Relaxed structures: CuAu(101) on Ta2C(01−11) (anti-CdI2 structure)

The metal film is strained to fit the substrate, and the learned potential PET-MAD placed it. DFT then relaxed the substrate's upper half and the film's two nearest planes, with the rest of the film rigid.

The strained film alone (16 Au and 16 Cu atoms), relaxed in r2SCAN+rVV10:
32
Lattice="-4.6542 -5.6171 0 4.6542 -5.6171 0 0 0 27.4174" pbc="T T F"
Cu -0.699 -7.763 15.138
Au 1.634 -6.363 15.143
Au -3.018 -6.346 15.134
Cu -0.689 -4.932 15.149
Cu 3.968 -4.93 15.131
Au 1.633 -3.544 15.132
Cu -0.685 -2.148 15.135
Au 1.641 -9.156 15.157
Au -0.728 -9.17 17.367
Cu 1.554 -7.759 17.399
Au -0.732 -6.357 17.362
Au 3.923 -6.362 17.355
Cu -3.1 -4.963 17.388
Cu 1.563 -4.95 17.387
Au -0.721 -3.551 17.372
Cu 1.57 -2.144 17.383
Cu -0.222 -10.575 19.578
Cu -0.222 -7.766 19.578
Au -2.549 -6.362 19.578
Au 2.105 -6.362 19.578
Cu -0.222 -4.957 19.578
Au -2.549 -3.553 19.578
Au 2.106 -3.553 19.578
Cu -0.222 -2.149 19.578
Au 0.274 -9.17 21.794
Cu -2.053 -7.766 21.794
Cu 2.601 -7.766 21.794
Au 0.274 -6.362 21.794
Cu -2.053 -4.957 21.794
Cu 2.601 -4.957 21.794
Au 0.274 -3.553 21.794
Au 0.274 -0.745 21.794

The substrate's slab alone (12 C and 24 Ta atoms), relaxed in r2SCAN+rVV10:
36
Lattice="-4.6542 -5.6171 0 4.6542 -5.6171 0 0 0 27.4174" pbc="T T F"
C 0 -8.689 5.5
C -1.551 -3.072 5.5
C 1.552 -3.072 5.5
Ta -3.102 -4.563 5.564
Ta 0 -4.563 5.564
Ta 3.103 -4.563 5.564
Ta -1.551 -7.21 5.847
Ta 1.551 -7.21 5.847
Ta 0 -1.593 5.847
Ta 0 -8.91 7.819
Ta -1.552 -3.292 7.819
Ta 1.551 -3.292 7.819
C -1.551 -7.378 7.987
C 1.551 -7.378 7.987
C 0 -1.761 7.987
Ta -3.103 -5.849 8.175
Ta 0 -5.849 8.175
Ta 3.103 -5.849 8.175
Ta -1.551 -7.621 10.16
Ta 1.551 -7.621 10.16
Ta 0 -2.004 10.16
C -3.103 -6.092 10.347
C 0 -6.092 10.347
C 3.103 -6.092 10.347
Ta 0 -10.178 10.515
Ta -1.551 -4.561 10.515
Ta 1.552 -4.561 10.515
Ta -3.103 -6.261 12.488
Ta 0 -6.261 12.488
Ta 3.103 -6.261 12.488
C 0 -10.399 12.835
Ta -1.552 -8.907 12.77
Ta 1.551 -8.907 12.77
C -1.551 -4.781 12.835
C 1.551 -4.781 12.835
Ta 0 -3.29 12.77

The strained film alone (16 Au and 16 Cu atoms), relaxed in r2SCAN+rVV10:
32
Lattice="-4.6542 -5.6171 0 4.6542 -5.6171 0 0 0 27.4174" pbc="T T F"
Au 1.085 -8.911 15.109
Au -3.569 -6.102 15.109
Au 1.085 -6.102 15.109
Au 1.085 -3.294 15.109
Cu -1.299 -7.507 15.193
Cu -1.299 -4.698 15.193
Cu 3.355 -4.698 15.193
Cu -1.299 -1.889 15.193
Cu -3.051 -7.507 17.322
Cu 1.603 -7.507 17.322
Cu -3.051 -4.698 17.322
Cu 1.603 -4.698 17.322
Au -0.72 -8.911 17.37
Au -0.72 -6.102 17.37
Au 3.934 -6.102 17.37
Au -0.72 -3.294 17.37
Cu -0.267 -10.314 19.546
Cu -0.267 -7.505 19.546
Au -2.594 -6.101 19.546
Au 2.06 -6.101 19.546
Cu -0.267 -4.697 19.546
Au -2.594 -3.292 19.546
Au 2.06 -3.292 19.546
Cu -0.267 -1.888 19.546
Au 0.229 -8.91 21.762
Cu -2.098 -7.505 21.762
Cu 2.556 -7.505 21.762
Au 0.229 -6.101 21.762
Cu -2.098 -4.697 21.762
Cu 2.556 -4.697 21.762
Au 0.229 -3.292 21.762
Au 0.229 -0.484 21.762
